Relaxed point defects in CaSr3Bi12 (P4/mmm)

Each is one defect in a periodic cell, named by the atoms that it adds and removes. Nearby atoms may have rearranged, and its site needn't be the most stable one. Unless it was free, the lattice is the bulk crystal's, which may come from another functional.

One interstitial H atom (Bi48Ca4HSr12), relaxed in r2SCAN+rVV10 with the lattice free:
65
Lattice="9.8478 0 0 0 9.8808 -0.0063 -14.7717 14.8094 20.6399" pbc="T T T"
Bi 2.48 2.435 0.027
Ca 0.035 4.88 0.019
Ca 4.925 4.88 0.019
Bi 7.404 2.42 0.068
Bi 0.01 2.447 2.509
Bi 4.95 2.447 2.509
Bi 2.48 4.946 2.512
Bi 7.404 4.976 2.501
Bi 0.016 7.397 2.496
Bi 4.944 7.397 2.496
Bi 2.48 9.827 2.483
Bi 7.404 9.827 2.483
Sr 0.012 4.924 5.119
Sr 4.948 4.924 5.119
Bi 2.48 7.407 5.126
Sr 0.018 9.878 5.106
Sr 4.941 9.878 5.106
Bi -2.444 12.333 5.065
Bi 2.48 12.354 5.052
Bi -2.444 7.401 5.161
Bi -4.916 7.402 7.682
Bi 0.028 7.402 7.682
Bi -2.444 9.865 7.695
Bi 2.48 9.916 7.689
Bi -4.899 12.335 7.723
Bi 0.01 12.335 7.723
Bi -2.444 14.774 7.686
Bi 2.48 14.793 7.699
Bi 2.48 7.404 10.233
Bi -2.444 7.417 10.287
Sr -4.905 9.862 10.303
Sr 0.017 9.862 10.303
Bi -2.444 12.342 10.273
Bi -7.368 12.356 10.326
Sr -4.871 14.837 10.284
Sr -0.017 14.837 10.284
Bi -7.368 15.012 12.756
Bi -7.368 9.935 12.924
Bi -2.444 9.89 12.904
Bi -4.888 12.338 12.853
Bi 0 12.338 12.853
Bi -2.444 14.778 12.93
Bi -4.898 17.313 12.93
Bi 0.01 17.313 12.93
H -7.368 13.93 14.671
Bi -2.444 12.391 15.513
Sr -9.73 14.766 15.461
Sr -5.006 14.766 15.461
Bi -2.444 17.219 15.454
Bi -7.368 17.352 15.528
Sr -9.878 19.775 15.507
Sr -4.858 19.775 15.507
Bi -7.368 12.22 15.808
Bi -12.292 14.847 18.07
Bi -9.842 17.256 18.087
Bi -4.894 17.256 18.087
Bi -12.292 19.704 18.145
Bi -7.368 14.818 18.19
Bi -7.368 19.61 18.194
Bi -9.893 22.2 18.184
Bi -4.842 22.2 18.184
Ca -14.737 14.802 20.629
Ca -9.846 14.802 20.629
Bi -12.292 22.189 20.614
Bi -7.368 22.177 20.607
